Relaxed surfaces of Ba2Ga7Sn (P4mm)

Miller indices refer to the conventional cell with roughly a = 4.7 Å, c = 10.6 Å. A slab's termination, or an adsorbate's site, needn't be the most stable one. Unless it was free, the lattice is the bulk crystal's, which may come from another functional.

A (100) slab with Ba3Ga5Sn7 beyond the crystal's formula (5 Ba, 12 Ga and 8 Sn atoms), relaxed in r2SCAN+rVV10:
25
Lattice="4.6697 0 0 0 10.6679 0 0 0 25.1393" pbc="T T F"
Sn 0 2.784 7.425
Sn 0 7.97 7.387
Sn 2.335 1.2 7.834
Ba 2.335 5.351 7.821
Ga 2.335 9.195 7.97
Ga 0 3.832 10.182
Sn 0 6.59 10.175
Ba 0 10.643 10.249
Ga 2.335 2.622 10.267
Ga 2.335 8.091 10.303
Ga 2.335 1.269 12.57
Ga 0 2.575 12.57
Ba 2.335 5.211 12.57
Ga 0 8.084 12.57
Ga 2.335 9.378 12.57
Ga 2.335 8.091 14.836
Ga 2.335 2.622 14.873
Ba 0 10.643 14.891
Ga 0 3.832 14.957
Sn 0 6.59 14.965
Ga 2.335 9.195 17.169
Sn 2.335 1.2 17.305
Ba 2.335 5.351 17.318
Sn 0 2.784 17.714
Sn 0 7.97 17.753

A (100) slab with Ba3Ga6Sn6 beyond the crystal's formula (5 Ba, 13 Ga and 7 Sn atoms), relaxed in r2SCAN+rVV10:
25
Lattice="4.6697 0 0 0 10.6679 0 0 0 25.1393" pbc="T T F"
Sn 2.335 8.127 7.459
Sn 2.335 2.588 7.647
Sn 0 6.51 7.761
Ba 0 0.043 7.922
Ga 0 3.86 8.082
Ga 0 8.039 10.132
Ba 2.335 5.292 10.25
Ga 2.335 9.327 10.197
Ga 2.335 1.253 10.258
Ga 0 2.58 10.336
Ga 2.335 2.623 12.57
Ga 0 3.891 12.57
Sn 0 6.615 12.57
Ga 2.335 8.097 12.57
Ba 0 10.587 12.57
Ga 0 2.58 14.804
Ga 2.335 1.253 14.882
Ba 2.335 5.292 14.89
Ga 2.335 9.327 14.943
Ga 0 8.039 15.008
Ga 0 3.86 17.058
Ba 0 0.043 17.218
Sn 0 6.51 17.378
Sn 2.335 2.588 17.493
Sn 2.335 8.127 17.68

A (100) slab with BaSn4 beyond the crystal's formula (5 Ba, 14 Ga and 6 Sn atoms), relaxed in r2SCAN+rVV10:
25
Lattice="4.6697 0 0 0 10.6679 0 0 0 25.1393" pbc="T T F"
Sn 0 8.024 7.501
Sn 0 2.611 7.653
Ba 2.335 5.269 7.829
Ga 2.335 9.384 7.996
Ga 2.335 1.226 8.053
Ga 0 3.844 10.241
Sn 0 6.581 10.199
Ba 0 10.637 10.248
Ga 2.335 2.605 10.287
Ga 2.335 8.093 10.257
Ga 2.335 1.25 12.57
Ga 0 2.557 12.57
Ba 2.335 5.25 12.57
Ga 0 8.108 12.57
Ga 2.335 9.359 12.57
Ga 2.335 2.605 14.852
Ga 0 3.844 14.899
Sn 0 6.581 14.94
Ga 2.335 8.093 14.882
Ba 0 10.637 14.891
Ga 2.335 1.226 17.087
Ga 2.335 9.384 17.143
Ba 2.335 5.269 17.311
Sn 0 2.611 17.486
Sn 0 8.024 17.638

A (100) slab with Ba2Sn8 beyond the crystal's formula (10 Ba, 28 Ga and 12 Sn atoms), relaxed in r2SCAN+rVV10:
50
Lattice="9.3393 0 0 0 10.6679 0 0 0 25.1393" pbc="T T F"
Sn 2.335 2.575 7.646
Sn 2.335 8.074 7.552
Sn 7.005 2.58 7.669
Ga 7.005 8.171 7.713
Sn 4.775 6.569 7.782
Sn 9.234 6.569 7.782
Ba 4.689 10.64 7.907
Ba 9.32 10.64 7.907
Ga 0.004 3.897 8.068
Ga 4.666 3.897 8.068
Ga 2.335 1.247 10.243
Ba 2.335 5.293 10.229
Ga 4.698 8.043 10.159
Ga 9.311 8.043 10.159
Ga 2.335 9.326 10.21
Ga 7.005 9.35 10.221
Ga 7.005 1.259 10.267
Ga 0.009 2.583 10.311
Ga 4.661 2.583 10.311
Ba 7.005 5.241 10.264
Ga 2.335 2.615 12.57
Ga 7.005 2.618 12.57
Ga 0.005 3.875 12.57
Ga 4.665 3.875 12.57
Sn 4.681 6.608 12.57
Sn 9.328 6.608 12.57
Ga 2.335 8.091 12.57
Ga 7.005 8.106 12.57
Ba 0.014 10.603 12.57
Ba 4.656 10.603 12.57
Ga 0.009 2.583 14.828
Ga 4.661 2.583 14.828
Ga 2.335 1.247 14.896
Ga 7.005 1.259 14.872
Ba 7.005 5.241 14.875
Ba 2.335 5.293 14.91
Ga 2.335 9.326 14.93
Ga 7.005 9.35 14.918
Ga 4.698 8.043 14.981
Ga 9.311 8.043 14.981
Ga 0.004 3.897 17.071
Ga 4.666 3.897 17.071
Ba 4.689 10.64 17.233
Ba 9.32 10.64 17.233
Sn 4.775 6.569 17.358
Sn 9.234 6.569 17.358
Ga 7.005 8.171 17.426
Sn 2.335 2.575 17.493
Sn 7.005 2.58 17.47
Sn 2.335 8.074 17.588

A (100) slab with BaGaSn3 beyond the crystal's formula (5 Ba, 15 Ga and 5 Sn atoms), relaxed in r2SCAN+rVV10:
25
Lattice="4.6697 0 0 0 10.6679 0 0 0 25.1393" pbc="T T F"
Sn 2.335 2.57 7.646
Sn 0 6.639 7.8
Ga 2.335 8.085 7.805
Ba 0 10.571 7.902
Ga 0 3.932 8.037
Ga 2.335 1.258 10.244
Ba 2.335 5.23 10.24
Ga 0 8.049 10.2
Ga 2.335 9.346 10.202
Ga 0 2.593 10.274
Ga 2.335 2.61 12.57
Ga 0 3.853 12.57
Sn 0 6.603 12.57
Ga 2.335 8.115 12.57
Ba 0 10.64 12.57
Ga 2.335 1.258 14.895
Ga 0 2.593 14.866
Ba 2.335 5.23 14.9
Ga 0 8.049 14.939
Ga 2.335 9.346 14.937
Ga 0 3.932 17.103
Ba 0 10.571 17.237
Sn 0 6.639 17.339
Ga 2.335 8.085 17.334
Sn 2.335 2.57 17.494

A (100) slab with Ba3Ga4Sn8 beyond the crystal's formula (5 Ba, 11 Ga and 9 Sn atoms), relaxed in r2SCAN+rVV10:
25
Lattice="4.6697 0 0 0 10.6679 0 0 0 25.1393" pbc="T T F"
Sn 2.335 2.402 7.327
Sn 2.335 8.202 7.266
Sn 0 6.7 7.818
Sn 0 3.885 7.902
Ba 0 10.644 7.97
Ga 2.335 1.277 10.18
Ba 2.335 5.27 10.243
Ga 0 8.056 10.214
Ga 2.335 9.316 10.15
Ga 0 2.555 10.327
Ga 2.335 2.607 12.57
Ga 0 3.861 12.57
Sn 0 6.58 12.57
Ga 2.335 8.096 12.57
Ba 0 10.631 12.57
Ga 0 2.555 14.813
Ba 2.335 5.27 14.896
Ga 0 8.056 14.925
Ga 2.335 1.277 14.959
Ga 2.335 9.316 14.989
Sn 0 3.885 17.237
Ba 0 10.644 17.169
Sn 0 6.7 17.321
Sn 2.335 2.402 17.813
Sn 2.335 8.202 17.873
